Relaxed surfaces of SrCa3Ti4O12 (Pm)

Miller indices refer to the conventional cell with roughly a = 5.5 Å, b = 7.7 Å, c = 5.4 Å, beta = 90.0°. A slab's termination, or an adsorbate's site, needn't be the most stable one. Unless it was free, the lattice is the bulk crystal's, which may come from another functional.

A (001) slab (6 Ca, 24 O, 2 Sr and 8 Ti atoms), relaxed in r2SCAN with the first 16 atoms held:
40
Lattice="5.4728 0 0 0 7.6748 0 0 0 25.8478" pbc="T T F"
O 2.804 3.837 11.198
Ti 2.684 1.937 11.547
Ti 2.684 5.738 11.547
Sr 0.108 0 11.557
Ca 5.241 3.837 11.613
O 2.764 0 11.949
O 1.198 2.202 12.727
O 1.198 5.472 12.727
O 3.955 2.232 13.121
O 3.955 5.443 13.121
O 5.373 0 14.023
Ca 2.537 3.837 14.243
Ca 2.909 0 14.299
Ti 5.43 1.948 14.294
Ti 5.43 5.727 14.294
O 0.178 3.837 14.688
O 3.708 1.975 7.918
O 3.708 5.699 7.918
O 0.168 0 8.5
Ca 2.567 0 8.653
Ti 5.197 1.906 8.831
O 0.232 3.837 8.761
Ti 5.197 5.769 8.831
Ca 2.562 3.837 8.903
O 1.684 1.714 9.977
O 1.684 5.96 9.977
O 4.42 1.846 10.461
O 4.42 5.828 10.461
O 1.722 1.711 15.309
O 1.722 5.964 15.309
O 4.427 1.779 15.876
O 4.427 5.895 15.876
Ti 2.537 1.911 16.914
O 2.994 3.837 16.874
Ti 2.537 5.764 16.914
Ca 5.339 3.837 16.954
O 2.886 0 17.313
Sr 5.452 0 17.28
O 1.106 2.104 17.915
O 1.106 5.571 17.915

A (010) slab (6 Ca, 24 O, 2 Sr and 8 Ti atoms), relaxed in r2SCAN with the first 19 atoms held:
40
Lattice="5.4206 0 0 0.0038 5.4728 0 0 0 29.1178" pbc="T T F"
O 3.115 0.172 11.537
Ca 2.672 2.531 11.537
O 5.047 2.801 11.537
Ca 0.044 5.237 11.537
O 1.55 3.95 13.143
O 1.155 1.194 13.172
Ti 5.396 2.681 13.438
Ti 2.725 5.425 13.427
O 4.244 4.303 13.619
O 3.859 1.613 13.743
Sr 5.405 0.104 15.375
O 0.378 2.76 15.375
Ca 2.727 2.904 15.375
O 2.454 5.367 15.375
O 3.859 1.613 17.006
O 4.244 4.303 17.13
Ti 5.396 2.681 17.312
Ti 2.725 5.425 17.323
O 1.155 1.194 17.577
Sr 0.008 0.148 7.745
O 0.324 2.755 7.702
O 2.509 5.315 7.703
Ca 2.579 2.989 7.991
O 3.835 1.622 9.335
O 4.3 4.335 9.454
Ti 2.694 0.041 9.6
Ti 5.37 2.771 9.583
O 1.142 1.145 9.826
O 1.594 3.89 9.9
O 1.549 3.958 17.636
O 3.142 0.159 19.224
O 5.017 2.787 19.228
Ca 2.63 2.568 19.347
Ca 0.097 5.284 19.35
O 1.513 4.072 20.839
O 1.239 1.328 20.869
Ti 5.329 2.635 21.033
Ti 2.821 5.393 21.021
O 4.244 4.31 21.328
O 3.923 1.573 21.402

A (121) slab (12 Ca, 48 O, 4 Sr and 16 Ti atoms), relaxed in r2SCAN with the first 32 atoms held:
80
Lattice="7.7002 0 0 -0.0739 10.8753 0 0 0 25.9187" pbc="T T F"
O 0.036 2.685 11.189
Ca 3.691 0.076 11.481
Ca 7.62 0.101 11.456
Ti 1.922 2.725 11.524
Ti 5.752 2.695 11.539
Sr 0.085 5.372 11.622
O -0.001 7.832 11.649
Ti 1.865 8.174 11.58
Ti 5.736 8.189 11.55
O 3.849 8.523 11.591
Ca 3.958 5.325 11.669
O 3.886 2.625 11.88
O 1.717 1.092 12.735
O 5.902 4.235 12.755
O 2.245 6.55 12.752
O 6.067 9.646 12.781
O 1.695 3.85 13.138
O 6.132 1.517 13.158
O 5.53 6.971 13.179
O 1.744 9.199 13.226
O 3.849 10.831 13.908
Ca 3.733 8.247 14.175
Ca 7.505 8.222 14.2
Ti 5.736 10.871 14.243
Sr 3.972 2.643 14.341
Ti 5.752 5.445 14.299
Ti 1.922 5.46 14.269
O 0.036 5.794 14.31
Ti 1.865 10.841 14.257
Ca 0.145 2.596 14.387
O 3.886 5.103 14.368
O -0.001 10.77 14.599
O 5.689 1.712 7.918
O 1.841 3.693 7.919
O 5.927 7.046 7.865
O 1.689 9.227 7.891
O 3.848 5.395 8.526
Sr 3.861 8.148 8.739
Ca 7.641 2.73 8.826
Ca 3.823 2.784 8.758
O 3.811 10.678 8.788
O 0.043 0.319 8.869
Ti 5.743 0.251 8.903
Ti 1.969 5.164 8.894
Ti 5.745 5.637 8.893
Ca 0.036 8.002 8.946
Ti 1.796 10.653 8.904
O -0.005 5.337 8.969
O 5.587 3.762 9.947
O 1.978 7.054 9.919
O 5.994 9.219 9.923
O 2.221 1.606 9.967
O 5.613 1.011 10.55
O 2.218 4.336 10.506
O 5.551 6.523 10.479
O 1.67 9.799 10.529
O 6.116 3.793 15.346
O 2.191 7.04 15.324
O 5.544 9.184 15.314
O 2.043 1.585 15.373
O 5.605 1.045 15.864
O 1.764 4.338 15.883
O 5.658 6.45 15.939
O 2.173 9.771 15.9
O 0.005 8.114 16.799
Ca -0.023 5.518 16.861
Ti 1.973 7.877 16.916
Ti 5.723 8.32 16.915
Ti 2.028 2.478 16.983
O 3.892 2.973 16.99
Ti 5.885 3.004 16.977
Ca 3.796 5.404 16.963
O 0.044 2.507 17.12
Ca 3.895 10.738 17.083
Sr 0.058 10.823 17.1
O 3.852 8.085 17.259
O 5.894 4.454 17.937
O 1.85 6.417 17.893
O 2.209 1.065 18.008
O 5.794 9.731 17.977

A (120) slab (12 Ca, 48 O, 4 Sr and 16 Ti atoms), relaxed in r2SCAN with the first 28 atoms held:
80
Lattice="5.4206 0 0 0.0077 13.3682 0 0 0 27.7806" pbc="T T F"
O 1.159 2.317 11.913
O 3.867 9.346 12.151
O 1.163 8.675 12.377
O 3.863 2.332 12.621
Ca 0.047 6.566 12.895
Ti 5.4 3.382 12.984
Ti 5.404 10.045 13.014
O 2.462 13.357 12.97
Sr 5.409 0.16 13.091
O 3.123 6.9 13.13
O 1.554 4.59 13.471
O 4.252 11.478 13.797
O 1.558 10.915 13.984
O 4.248 4.606 14.064
Ti 2.729 5.635 14.55
Ca 2.679 8.831 14.484
O 0.382 2.334 14.615
O 5.055 9.052 14.639
Ti 2.733 12.285 14.598
Ca 2.731 2.452 14.698
O 1.163 6.798 15.055
O 3.863 0.459 15.293
O 1.166 13.156 15.519
O 3.867 6.813 15.763
Ca 0.051 11.047 16.037
O 2.458 4.469 16.112
Ti 5.404 7.863 16.126
Ti 5.4 1.158 16.156
O 2.596 2.331 7.276
O 3.231 9.084 7.394
Ca 2.862 0.385 8.336
Ca 2.749 7.102 8.409
O 5.129 0.364 8.485
Ti 2.655 3.548 8.495
O 0.475 6.936 8.511
Ti 2.648 10.227 8.552
O 1.104 11.249 8.553
O 3.799 5.018 8.715
O 1.032 4.14 9.116
O 3.877 11.336 9.343
Ti 5.396 5.712 9.673
Ti 0.078 12.446 9.668
O 3.107 2.464 9.925
O 2.375 8.997 9.894
Sr 5.324 9.111 9.932
Ca 0.004 2.2 9.958
O 1.604 0.117 10.323
O 4.178 7.009 10.58
O 4.237 0.175 10.926
O 1.541 6.417 10.881
O 5.029 4.505 11.441
O 0.391 11.197 11.422
Ti 2.746 1.132 11.512
Ca 2.699 4.409 11.484
Ti 2.685 7.775 11.529
Ca 2.739 11.338 11.633
Sr 5.406 4.52 16.228
O 3.139 11.395 16.225
O 1.604 8.982 16.578
O 4.216 2.518 16.915
O 1.466 1.961 17.135
O 4.374 9.059 17.247
Ca 2.672 13.333 17.528
O 4.971 0.022 17.738
Ca 2.646 6.824 17.652
O 0.34 6.686 17.787
Ti 2.768 9.952 17.899
Ti 2.716 3.238 18.02
O 1.307 11.245 18.258
O 3.708 4.894 18.534
O 1.047 4.042 18.855
O 2.453 8.669 19.094
O 3.954 11.024 19.124
Ti 5.373 12.191 19.081
Ca 0.011 1.926 19.239
O 3.131 2.08 19.249
Ti 5.328 5.485 19.172
Sr 5.395 8.755 19.537
O 0.42 13.333 20.284
O 5.277 6.561 20.504
